Relaxed structures: amorphous SiO2/HfO2 with an oxide layer of 75% Nd and 25% W

Each slab has the added oxide between SiO2 below and HfO2 above. Learned potentials melted, quenched and relaxed it. DFT then relaxed only its middle, for up to 12 steps.

A slab (Hf24Nd6O111Si24W2), relaxed in r2SCAN:
167
Lattice="10.5 0 0 0 10.5 0 0 0 30" pbc="T T F"
O 0.84 8.941 5.392
O 9.098 7.178 5.634
O 5.346 7.885 5.711
O 3.725 9.862 5.655
O 6.382 10.398 5.846
O 8.989 4.465 5.896
O 1.665 0.791 5.959
O 8.192 1.866 6.051
O 2.261 3.598 6.123
O 4.191 5.452 6.087
O 6.791 5.821 6.112
Si 2.143 9.735 6.096
Si 9.937 8.491 6.171
Si 5.168 9.394 6.279
O 8.937 9.77 6.261
Si 8.383 5.905 6.381
Si 5.375 6.476 6.51
Si 7.77 0.373 6.56
Si 1.586 2.216 6.721
Si 9.028 3.075 6.748
O 0.037 2.566 6.927
Si 2.922 4.879 6.915
O 1.899 6.135 7.154
O 2.336 8.826 7.457
O 10.449 7.977 7.625
Si 1.474 7.513 7.934
O 5.347 9.317 7.907
O 8.534 5.994 8.006
O 2.355 1.893 8.107
O 5.153 6.781 8.107
O 7.542 0.557 8.155
O 8.458 3.424 8.246
O 3.437 4.273 8.346
Si 5.214 8.133 9.022
Si 8.52 4.809 9.117
Si 2.932 2.97 9.161
O 1.578 7.315 9.521
Si 7.149 10.302 9.614
O 6.619 8.699 9.725
O 9.96 4.779 9.901
O 1.519 3.039 9.984
O 4.024 8.453 10.024
O 4.046 2.381 10.119
O 7.335 5.035 10.181
O 6.113 0.838 10.35
O 8.481 10.217 10.517
Si 0.658 4.114 10.758
O 1.885 5.174 11.038
Si 1.591 6.768 11.011
Si 5.193 1.899 11.173
O 5.855 3.365 11.55
Si 3.786 8.573 11.625
Si 6.855 4.609 11.672
O 2.942 7.186 11.847
O 0.231 10.348 11.76
Si 9.142 0.199 11.912
O 8.856 1.822 11.926
O 0.26 7.019 11.858
O 2.761 9.728 12.036
O 0.159 3.666 12.204
O 5.232 8.44 12.35
O 5.95 5.822 12.356
O 4.703 1.303 12.557
O 8.107 4.251 12.605
Si 9.257 3.106 12.815
Si 1.37 10.002 12.871
Nd 3.433 5.042 13.199
Si 5.822 7.199 13.292
O 8.57 10.111 13.289
Si 0.436 7.011 13.525
O 0.89 8.612 13.685
O 2.965 2.965 13.773
O 1.541 5.888 13.898
O 1.382 0.607 14.018
O 4.492 6.889 14.194
O 7.021 7.67 14.174
O 9.593 6.681 14.31
O 9.507 2.836 14.36
W 4.016 1.512 14.542
Nd 6.521 9.889 14.647
O 4.185 10.239 14.556
O 5.659 1.999 15.091
Nd 10.043 10.05 15.335
Nd 1.192 3.106 15.478
O 3.712 5.208 15.883
O 2.262 7.871 15.908
O 7.977 0.345 15.956
O 3.042 1.738 16.014
Hf 8.889 6.174 16.13
W 3.768 7.072 16.07
O 7.347 4.929 16.244
Nd 8.09 2.631 16.26
O 5.154 8.266 16.394
O 10.429 1.483 16.54
O 10.239 4.753 16.501
O 9.655 8.177 16.646
Nd 5.289 4.66 17.87
O 3.788 6.8 17.95
O 6.606 2.645 18.189
O 3.996 2.773 18.298
O 1.301 3.103 18.302
O 9.101 6.311 18.254
O 3.863 10.057 18.333
O 9.212 3.038 18.355
O 1.168 6.446 18.42
O 6.412 6.695 18.377
O 0.861 9.956 18.352
O 6.434 10.007 18.39
Hf 0.092 1.408 18.544
Hf 10.467 8.079 18.488
Hf 5.185 8.342 18.6
Hf 10.432 4.726 18.691
Hf 5.074 1.177 18.785
O 8.961 0.975 19.665
O 8.915 8.363 19.721
Hf 2.702 3.061 19.849
O 3.724 4.846 19.796
Hf 7.728 6.425 19.838
Hf 2.487 9.969 19.849
Hf 7.78 3.006 19.852
Hf 2.601 6.488 19.874
Hf 7.698 9.96 19.939
O 3.724 8.215 20.06
O 6.508 4.659 20.177
O 8.999 4.731 20.164
O 3.728 1.205 20.269
O 1.237 1.275 20.264
O 1.194 8.251 20.314
O 6.455 1.262 20.372
O 1.232 4.716 20.35
O 6.424 8.25 20.362
O 2.351 2.98 21.992
O 7.6 2.991 21.984
O 2.353 6.486 21.991
O 7.603 6.477 21.984
O 2.349 9.982 21.992
O 7.598 9.979 21.983
O 5.074 2.984 22.179
O 10.326 2.984 22.178
O 5.076 6.483 22.177
O 10.329 6.485 22.183
O 5.072 9.984 22.179
O 10.323 9.984 22.178
Hf 0.943 1.234 22.474
Hf 6.189 1.234 22.467
Hf 0.946 4.734 22.474
Hf 6.197 4.733 22.469
Hf 0.945 8.235 22.476
Hf 6.192 8.234 22.466
Hf 3.611 2.982 23.574
Hf 8.858 2.983 23.568
Hf 3.613 6.482 23.572
Hf 8.858 6.481 23.57
Hf 3.608 9.982 23.575
Hf 8.856 9.982 23.567
O 2.317 1.232 23.946
O 7.566 1.235 23.932
O 2.322 4.735 23.944
O 7.569 4.735 23.945
O 2.319 8.235 23.948
O 7.567 8.231 23.936
O 4.759 1.233 23.999
O 10.006 1.233 23.996
O 4.764 4.732 23.997
O 10.011 4.731 23.998
O 4.762 8.232 23.995
O 10.008 8.235 24

A slab (Hf24Nd6O111Si24W2), relaxed in r2SCAN:
167
Lattice="10.5 0 0 0 10.5 0 0 0 30" pbc="T T F"
O 9.739 0.756 5.357
O 1.187 9.284 5.487
O 9.006 8.667 5.685
O 8.738 3.546 5.784
O 8.251 6.157 5.769
Si 10.173 9.781 5.944
O 2.245 6.961 6.144
O 3.973 8.956 6.086
O 6.047 0.08 6.202
Si 9.345 2.083 6.268
O 5.645 2.652 6.294
O 3.972 4.904 6.293
O 6.487 8.022 6.355
Si 2.411 8.58 6.359
Si 8.047 7.609 6.482
Si 8.325 4.835 6.706
O 3.032 2.526 6.812
Si 5.438 9.182 6.762
O 0.265 2.458 6.934
Si 4.377 3.445 6.925
Si 6.451 1.424 7.006
O 8.058 1.578 7.128
Si 2.793 5.747 7.072
O 1.712 4.614 7.544
Si 1.647 2.975 7.566
O 6.914 4.845 7.553
O 10.213 9.863 7.565
O 9.506 5.06 7.819
O 2.159 9.079 7.895
O 8.411 7.379 8.091
O 3.34 6.514 8.385
O 5.422 9.258 8.405
O 5.941 1.275 8.539
O 4.755 3.789 8.486
O 0.404 7.352 8.488
Si 0.667 8.96 8.508
Si 9.608 6.411 8.717
Si 6.05 4.673 8.934
O 1.731 2.239 8.996
Si 5.177 0.092 9.299
O 3.676 0.632 9.411
O 5.435 5.915 9.7
Si 3.939 6.483 9.881
O 7.03 3.852 9.954
O 0.68 9.529 10.005
Si 2.724 1.697 10.134
O 9.206 6.599 10.291
O 4.121 7.93 10.589
O 6.736 7.698 10.819
O 5.657 10.134 10.768
O 3.423 2.953 10.894
O 3.003 5.629 10.912
O 7.904 1.541 11.118
O 0.94 3.886 11.171
Si 8.284 7.609 11.234
Si 5.467 8.584 11.254
O 8.678 9.212 11.274
O 2.056 0.869 11.366
Si 7.242 3.051 11.379
Si 2.47 4.171 11.479
Si 0.916 10.198 11.453
O 10.168 0.699 11.847
Si 8.577 0.254 11.888
O 5.892 2.95 12.179
O 8.403 3.929 12.239
O 8.388 6.823 12.642
O 1.211 9.121 12.593
O 5.354 8.657 12.836
Nd 0.175 2.913 13.112
O 2.574 4.159 13.11
Si 8.562 5.292 13.258
O 8.152 0.202 13.407
Nd 1.489 6.655 13.467
O 10.157 5.171 13.572
Nd 4.404 2.298 13.682
O 3.67 0.016 14.023
Si 4.508 9.093 14.165
O 3.237 8.098 14.272
O 7.526 5.163 14.451
O 0.984 1.156 14.744
Hf 1.751 9.755 14.657
O 6.155 1.664 14.839
O 0.632 8.007 15.018
Hf 7.287 0.019 15.2
O 5.68 9.186 15.273
O 4.749 3.881 15.356
O 9.782 2.995 15.453
O 2.142 5.881 15.625
O 8.381 9.025 15.985
O 2.167 3.156 16.084
Nd 7.345 3.302 16.104
O 4.898 6.446 16.076
Nd 7.209 7.134 16.101
W 3.753 5.134 16.167
W 0.665 2.329 16.455
O 2.077 9.5 16.532
O 7.98 1.088 16.706
Hf 1.259 7.43 16.938
O 8.38 5.412 16.968
O 0.711 0.854 17.511
O 3.666 4.804 17.862
O 2.843 7.676 18.042
O 0.182 3.274 18.062
O 0.36 6.152 18.261
O 7.251 7.951 18.265
O 0.241 8.687 18.31
Nd 8.614 9.872 18.27
O 7.606 3.469 18.384
Hf 9.269 4.776 18.578
Hf 2.001 9.874 18.607
O 3.849 2.475 18.892
O 3.9 9.89 19.087
O 6.242 0.823 19.636
O 9.178 1.152 19.673
O 5.315 6.072 19.687
Hf 3.829 4.34 19.866
Hf 3.807 7.585 19.875
O 1.864 0.823 19.977
Hf 0.433 2.211 20.003
Hf 7.463 2.31 19.987
O 8.866 6.153 19.962
Hf 6.996 7.142 20.025
Hf 0.116 7.404 19.994
Hf 4.303 1.095 20.077
O 2.694 5.988 20.151
O 1.921 8.59 20.39
O 9.117 8.653 20.435
O 2.014 3.492 20.521
O 9.264 3.556 20.458
O 5.627 8.53 20.544
O 5.621 3.408 20.553
O 0.345 2.187 22.11
O 3.87 2.187 22.112
O 7.358 2.185 22.116
O 0.36 7.437 22.108
O 3.88 7.439 22.105
O 7.37 7.436 22.11
O 0.362 4.712 22.308
O 3.868 4.714 22.309
O 7.364 4.715 22.314
O 0.361 9.965 22.301
O 3.865 9.966 22.299
O 7.364 9.966 22.308
Hf 2.113 3.606 22.593
Hf 5.616 3.601 22.602
Hf 9.11 3.6 22.599
Hf 2.114 8.856 22.585
Hf 5.616 8.851 22.589
Hf 9.112 8.851 22.592
Hf 0.357 0.938 23.693
Hf 3.862 0.937 23.694
Hf 7.36 0.938 23.701
Hf 0.366 6.19 23.694
Hf 3.871 6.192 23.693
Hf 7.368 6.192 23.7
O 2.104 2.236 24.06
O 5.61 2.234 24.078
O 9.103 2.235 24.076
O 2.117 5.05 24.117
O 5.615 5.046 24.125
O 9.119 5.044 24.123
O 2.121 7.49 24.057
O 5.621 7.488 24.069
O 9.117 7.487 24.071
O 2.111 10.297 24.111
O 5.607 10.291 24.116
O 9.113 10.292 24.119

A slab (Hf24Nd6O111Si24W2), relaxed in r2SCAN:
167
Lattice="10.5 0 0 0 10.5 0 0 0 30" pbc="T T F"
O 8.508 2.124 5.514
O 8 7.351 5.525
O 0.157 7.94 5.482
O 2.84 7.321 5.565
O 0.565 1.267 5.669
O 5.411 6.386 5.729
O 2.162 9.77 5.679
O 5.884 2.443 5.754
O 3.276 1.653 5.885
O 7.429 4.682 5.883
O 9.048 9.944 5.88
Si 9.534 1 6.147
Si 1.643 8.293 6.062
Si 9.2 8.319 6.131
Si 7.337 3.072 6.188
Si 6.974 6.236 6.201
Si 1.981 0.748 6.294
Si 3.934 6.487 6.424
O 3.195 5.057 6.649
Si 4.66 1.943 6.704
O 4.979 0.571 7.519
O 9.196 7.953 7.734
O 1.437 8.235 7.659
O 9.583 1.3 7.751
O 7.467 2.858 7.796
O 4.41 3.12 7.793
O 7.012 6.582 7.802
O 1.915 0.639 7.94
Si 3.121 4.091 7.937
O 4.149 7.168 7.865
O 1.792 3.168 8.069
O 7.395 0.229 8.366
Si 8.22 1.629 8.554
Si 5.835 0.018 8.773
Si 8.152 7.243 8.762
Si 1.863 1.843 9.031
O 5.435 9.02 9.146
Si 1.504 8.294 9.242
O 3.172 4.981 9.256
Si 4.392 7.817 9.301
O 8.957 5.978 9.426
O 1.13 6.823 9.804
O 3.027 8.54 9.785
O 5.745 1.095 10.021
O 3.168 1.873 10.01
O 7.665 8.178 9.984
O 0.524 9.338 9.996
O 0.613 1.84 10.087
O 8.304 1.701 10.162
O 4.812 6.615 10.4
Si 3.826 5.287 10.663
Si 7.034 1.079 11.03
Si 9.081 5.613 10.985
O 8.336 4.202 11.234
O 4.286 3.906 11.353
Si 1.25 6.539 11.399
Si 3.552 2.399 11.541
O 0.095 5.428 11.627
Si 7.743 8.494 11.648
Si 0.27 9.297 11.622
O 7.036 10.092 11.591
Si 0.716 1.76 11.714
O 2.746 5.958 11.685
O 8.429 6.783 11.87
O 9.238 9.136 12.014
O 0.842 0.206 12.195
O 2.03 2.59 12.188
O 1.091 7.969 12.165
O 7.166 2.085 12.331
Si 8.416 3.154 12.447
O 4.44 1.471 12.463
O 9.886 2.368 12.473
O 6.71 8.119 12.913
Nd 4.513 7.019 13.446
O 8.329 3.844 13.893
Nd 5.536 0.228 14.043
O 5.985 5.497 13.996
O 2.457 6.307 14.24
Nd 7.967 6.419 14.178
O 4.09 9.095 14.292
O 8.587 0.143 14.713
O 0.235 8.865 15.012
Nd 9.848 2.545 15.29
O 1.04 4.108 15.411
Nd 6.122 3.696 15.502
O 3.835 4.267 15.689
W 2.361 5.289 15.747
O 4.896 1.505 15.761
Nd 2.441 8.695 15.841
O 8.167 8.232 15.853
W 9.385 9.606 15.881
O 0.425 0.644 16.125
O 7.813 2.231 16.169
O 4.031 6.875 16.238
O 7.639 5.555 16.268
O 1.123 6.75 16.344
O 2.772 10.492 17.561
O 9.031 10.468 17.569
O 2.359 5.226 17.743
Hf 7.911 6.896 17.679
Hf 4.431 1.381 17.849
O 9.895 2.635 17.824
O 6.126 8.138 17.84
O 9.79 8.099 17.805
O 6.249 0.351 17.873
Hf 1.071 1.32 17.928
O 2.66 2.557 17.855
O 5.97 2.96 17.862
Hf 7.762 1.639 18.059
Hf 4.556 6.83 18.173
O 2.639 7.883 18.159
O 9.409 5.606 18.425
Hf 0.805 6.649 18.354
O 6.443 5.763 18.593
O 0.838 10.439 19.336
Hf 9.842 3.932 19.429
Hf 2.625 3.955 19.377
Hf 2.699 9.381 19.442
Hf 9.529 9.354 19.434
Hf 6.208 9.453 19.41
O 4.393 0.042 19.485
Hf 5.928 4.094 19.497
O 4.217 5.237 19.475
O 7.895 3.055 19.719
O 7.944 0.154 19.76
O 4.366 2.69 19.842
O 0.971 5.149 19.777
O 7.928 8.005 19.787
O 0.95 2.618 19.864
O 0.818 7.988 19.939
O 4.467 8.039 19.9
O 2.656 3.878 21.543
O 6.153 3.885 21.541
O 9.654 3.879 21.538
O 2.657 9.127 21.542
O 6.154 9.134 21.539
O 9.651 9.13 21.539
O 2.654 1.35 21.735
O 6.153 1.357 21.733
O 9.655 1.353 21.735
O 2.653 6.599 21.736
O 6.154 6.607 21.739
O 9.654 6.602 21.73
Hf 0.905 2.466 22.024
Hf 4.403 2.47 22.024
Hf 7.904 2.471 22.022
Hf 0.904 7.716 22.021
Hf 4.402 7.719 22.026
Hf 7.904 7.721 22.022
Hf 2.653 5.13 23.128
Hf 6.153 5.133 23.127
Hf 9.653 5.133 23.122
Hf 2.653 10.38 23.126
Hf 6.153 10.384 23.123
Hf 9.652 10.381 23.124
O 7.902 1.031 23.548
O 0.903 3.837 23.496
O 4.405 3.838 23.499
O 7.904 3.839 23.496
O 7.907 6.281 23.549
O 0.902 9.086 23.493
O 4.405 9.088 23.5
O 7.904 9.089 23.497
O 0.903 1.028 23.554
O 4.403 1.03 23.55
O 0.901 6.279 23.551
O 4.401 6.279 23.554

A slab (Hf24Nd6O111Si24W2), relaxed in r2SCAN:
167
Lattice="10.5 0 0 0 10.5 0 0 0 30" pbc="T T F"
O 2.934 7.616 5.177
O 2.021 5.082 5.331
O 2.283 10.496 5.545
O 10.009 3.853 5.696
O 4.697 5.555 5.735
Si 3.159 6.142 5.861
O 1.854 2.555 5.951
O 7.084 4.106 5.952
Si 1.091 3.98 6.129
Si 2.674 8.983 6.059
O 6.705 0.15 6.31
Si 2.622 1.268 6.529
O 4.266 1.364 6.517
Si 8.585 3.684 6.543
O 9.384 10.019 6.506
Si 6.032 5.204 6.625
O 4.204 9.258 6.637
Si 5.177 0.056 6.916
O 8.49 2.088 6.886
O 6.965 6.523 6.879
O 1.292 8.655 6.891
Si 8.154 0.487 7.037
O 9.471 7.399 7.109
Si 10.236 8.835 7.302
O 2.877 6.383 7.448
O 1.141 4.42 7.696
O 8.774 4.814 7.723
Si 8.352 6.4 7.741
O 2.164 1.002 8.089
O 5.543 4.683 8.099
Si 2.068 5.465 8.512
O 5.476 10.496 8.479
O 8.065 0.122 8.615
O 10.206 9.215 8.883
O 7.979 6.749 9.248
O 4.043 2.523 9.414
Si 4.626 4.102 9.356
O 3.232 4.883 9.436
O 1.042 6.33 9.44
Si 6.734 10.399 9.508
Si 2.79 1.42 9.558
O 6.648 8.915 10.124
O 3.37 0.076 10.296
O 1.495 1.787 10.466
Si 7.632 7.677 10.497
Si 10.196 9.266 10.479
O 7.068 0.971 10.724
O 0.85 4.138 10.682
O 5.489 4.497 10.665
Si 0.725 5.725 10.951
O 9.008 8.316 11.039
O 1.203 9.091 11.038
O 9.736 0.178 11.117
O 9.328 2.561 11.232
Si 0.487 2.745 11.341
Si 8.514 1.178 11.501
Si 2.676 9.665 11.476
O 9.821 5.982 11.627
O 6.856 6.789 11.604
O 2.044 6.129 11.787
O 3.569 8.335 11.771
Si 5.927 5.427 11.95
Si 3.203 6.928 12.526
O 4.552 6.036 12.601
O 2.6 0.086 12.799
O 0.825 2.597 12.925
O 6.875 4.615 12.909
O 8.244 0.81 13.046
Nd 8.767 5.756 13.522
O 10.433 8.287 13.499
Nd 4.446 1.346 13.809
Nd 0.365 0.186 13.889
O 2.56 7.222 13.999
O 0.478 5.355 14.304
Si 7.813 0.846 14.642
O 6.33 0.228 14.832
O 3.268 3.234 14.836
Hf 1.277 3.57 14.82
W 0.879 7.523 14.838
O 7.809 2.45 14.879
O 9.004 0.142 15.44
O 3.736 0.433 15.487
O 0.696 1.817 15.458
O 9.593 6.992 15.529
O 1.248 9.19 15.539
O 6.974 5.252 15.607
O 5.542 2.886 15.849
Si 4.096 3.444 16.268
W 7.334 3.631 16.345
O 9.197 3.946 16.354
O 4.237 8.326 16.478
O 1.351 6.915 16.586
Hf 5.101 10.037 16.614
O 1.326 4.294 16.702
O 4.016 4.995 16.717
Hf 10.181 5.676 16.995
Nd 5.67 6.642 17.14
Nd 9.919 1.458 17.366
O 7.535 1.853 17.501
O 6.685 8.965 17.454
O 3.517 2.768 17.619
Nd 2.263 8.683 17.85
O 6.888 4.174 18.023
O 8.688 6.268 18.16
O 3.969 10.471 18.193
Hf 2.535 4.777 18.312
O 1.325 0.284 18.641
O 0.811 5.793 18.722
O 3.563 6.63 18.76
O 9.223 10.354 18.994
O 1.604 3.081 19.071
O 9.35 3.104 19.071
Hf 2.935 1.428 19.169
Hf 7.454 9.414 19.227
O 6.125 6.413 19.332
Hf 7.334 2.527 19.44
O 5.37 2.989 19.898
Hf 7.963 6.081 19.947
O 0.587 8.474 19.851
O 6.905 0.613 20.207
O 5.569 8.976 20.17
O 8.277 8.024 20.384
Hf 0.224 3.271 20.54
Hf 4.68 7.142 20.512
Hf 0.117 10.359 20.522
Hf 0.837 6.631 20.553
O 2.058 4.922 20.733
O 3.926 0.989 20.898
O 1.462 1.439 20.874
O 9.753 5.216 20.91
O 2.76 7.762 20.946
O 7.379 4.201 20.962
O 9.396 1.572 21.103
Hf 5.435 10.351 21.714
Hf 5.442 3.528 21.792
O 4.522 5.468 21.782
O 6.983 6.619 22.111
O 6.311 1.833 22.392
O 4.939 8.14 22.398
O 1.412 9.948 22.396
O 1.047 3.304 22.522
O 1.266 6.564 22.536
O 9.423 9.924 22.52
Hf 2.623 1.312 22.658
Hf 8.229 1.169 22.811
O 3.671 3.131 22.811
Hf 2.566 4.925 22.836
Hf 8.262 4.992 22.776
O 9.308 6.782 22.774
Hf 2.854 8.349 22.845
O 8.918 3.088 23.015
O 3.85 10.273 23.083
Hf 7.925 8.292 23.181
O 6.922 10.085 23.179
O 6.353 4.505 23.556
Hf 5.479 6.369 23.635
O 3.484 6.515 23.896
Hf 0.23 10.022 24.109
Hf 0.054 3.137 24.216
Hf 0.169 6.675 24.235
O 1.442 1.354 24.321
O 9.438 1.172 24.503
O 1.435 4.779 24.544
O 1.523 8.4 24.475
O 9.459 4.963 24.556
O 6.755 7.495 24.586
O 9.496 8.432 24.66

A slab (Hf24Nd6O111Si24W2), relaxed in r2SCAN:
167
Lattice="10.5 0 0 0 10.5 0 0 0 30" pbc="T T F"
O 0.076 7.246 5.217
O 2.615 6.814 5.393
O 7.717 6.801 5.746
O 3.907 4.44 5.798
O 5.443 2.107 5.884
O 6.523 4.466 5.935
O 1.752 9.341 5.859
O 3.986 0.092 6.043
O 5.176 6.732 6.035
Si 1.427 7.761 5.969
Si 9.23 7.217 6.146
Si 3.738 6.014 6.226
O 6.92 10.473 6.229
O 9.103 8.836 6.332
Si 5.208 3.607 6.361
Si 6.545 5.991 6.502
Si 5.449 0.635 6.563
Si 2.524 10.424 6.791
O 1.488 1.186 7.017
Si 8.323 10.082 7
O 9.348 0.839 7.202
O 10.342 3.313 7.231
O 9.539 5.99 7.19
O 1.266 7.563 7.585
Si 0.108 1.765 7.711
O 3.376 6.123 7.811
O 5.057 3.62 7.977
Si 10.142 4.735 8.011
O 5.37 0.556 8.182
O 6.45 5.825 8.153
O 2.964 9.984 8.31
O 7.96 9.428 8.426
O 1.083 5.178 8.622
Si 2.001 6.512 8.582
Si 5.653 4.68 9.04
Si 4.172 0.146 9.188
O 0.496 1.933 9.217
O 9.203 4.551 9.341
O 3.651 1.47 9.998
O 6.505 3.663 9.96
Si 8.487 9.603 10.024
O 4.618 5.332 10.067
O 2.385 6.582 10.174
O 4.53 9.526 10.291
O 2.473 3.769 10.407
O 9.493 0.386 10.511
O 9.195 8.273 10.584
Si 10.452 1.68 10.682
Si 3.152 5.229 10.706
O 7.144 10.015 10.804
Si 2.748 2.288 11.046
Si 9.373 4.583 10.968
O 9.967 3.078 11.312
O 1.39 1.401 11.446
Si 6.783 3.501 11.527
O 10.092 5.933 11.482
O 7.991 4.513 11.815
O 7.094 1.959 11.85
Si 4.421 9.296 11.925
Si 9.618 7.477 12.027
Si 6.857 0.389 12.126
O 3.305 5.238 12.329
O 2.899 9.467 12.411
O 3.456 2.576 12.473
O 4.961 7.894 12.504
O 5.357 0.018 12.576
O 5.642 3.985 12.567
O 0.434 8.181 12.671
O 8.339 7.413 12.986
Si 4.067 3.958 13.097
O 7.89 10.39 13.274
Nd 2.482 7.348 13.618
Nd 1.195 10.493 13.604
O 0.653 2.579 14.085
Nd 6.581 8.036 14.297
O 1.181 5.45 14.52
O 4.195 4.192 14.626
Si 8.16 0.36 14.839
O 8.95 4.348 14.881
O 9.77 0.351 15.023
W 0.204 4.03 15.007
O 4.364 8.692 15.027
O 7.294 1.722 15.105
Nd 6.501 4.019 15.09
O 1.855 8.867 15.097
O 2.835 0.722 15.232
O 7.402 9.795 15.798
O 6.174 6.256 15.856
W 3.401 9.774 16.129
O 0.47 3.481 16.693
Nd 0.341 1.151 16.932
O 4.833 0.071 17.043
O 5.8 3.079 16.954
Hf 6.728 1.249 17.169
O 8.696 1.731 17.391
O 1.976 9.84 17.396
O 4.239 8.063 17.648
Hf 5.474 6.491 17.705
O 4.033 5.284 18.587
O 6.902 7.762 18.619
O 3.517 2.337 18.817
Nd 8.674 3.721 18.831
O 6.71 5.117 18.802
O 6.937 10.317 18.846
O 10.277 5.216 18.876
O 10.284 10.449 18.903
O 6.686 2.287 18.99
O 10.302 7.939 19.026
Hf 5.043 3.477 19.121
Hf 5.174 9.143 19.185
Hf 1.5 9.111 19.253
Hf 8.568 8.879 19.351
O 3.389 10.042 19.487
O 1.983 7.363 20.08
O 5.021 7.332 20.215
O 1.389 2.126 20.386
Hf 10.496 6.263 20.394
Hf 3.217 1.281 20.489
O 8.694 2.146 20.549
Hf 3.369 5.964 20.477
Hf 6.857 1.075 20.615
Hf 6.912 6.197 20.562
Hf 10.323 1.036 20.666
O 8.513 7.436 20.7
O 5.059 2.156 20.834
O 5.117 4.808 20.964
O 8.504 4.915 20.959
O 1.651 5.011 21.017
O 5.454 10.023 20.999
O 1.387 10.056 21.026
O 8.563 10.091 20.985
O 6.855 6.022 22.647
O 10.362 6.027 22.649
O 3.349 0.78 22.668
O 6.855 0.775 22.666
O 10.359 0.78 22.668
O 3.345 6.028 22.65
O 6.857 8.748 22.844
O 3.357 3.499 22.861
O 6.856 3.493 22.852
O 10.357 3.498 22.861
O 3.355 8.752 22.851
O 10.36 8.752 22.851
Hf 1.607 4.615 23.139
Hf 5.107 4.61 23.135
Hf 8.607 4.609 23.135
Hf 1.607 9.871 23.148
Hf 5.107 9.866 23.143
Hf 8.608 9.865 23.144
Hf 3.355 7.277 24.236
Hf 6.857 7.274 24.23
Hf 10.359 7.275 24.235
Hf 3.357 2.029 24.254
Hf 6.857 2.026 24.251
Hf 10.357 2.028 24.255
O 1.606 0.733 24.631
O 5.107 0.73 24.621
O 8.607 0.728 24.623
O 1.605 5.983 24.614
O 5.105 5.981 24.601
O 8.608 5.978 24.603
O 1.607 3.178 24.674
O 5.11 3.175 24.673
O 8.603 3.173 24.672
O 1.607 8.425 24.667
O 5.109 8.421 24.662
O 8.606 8.418 24.66
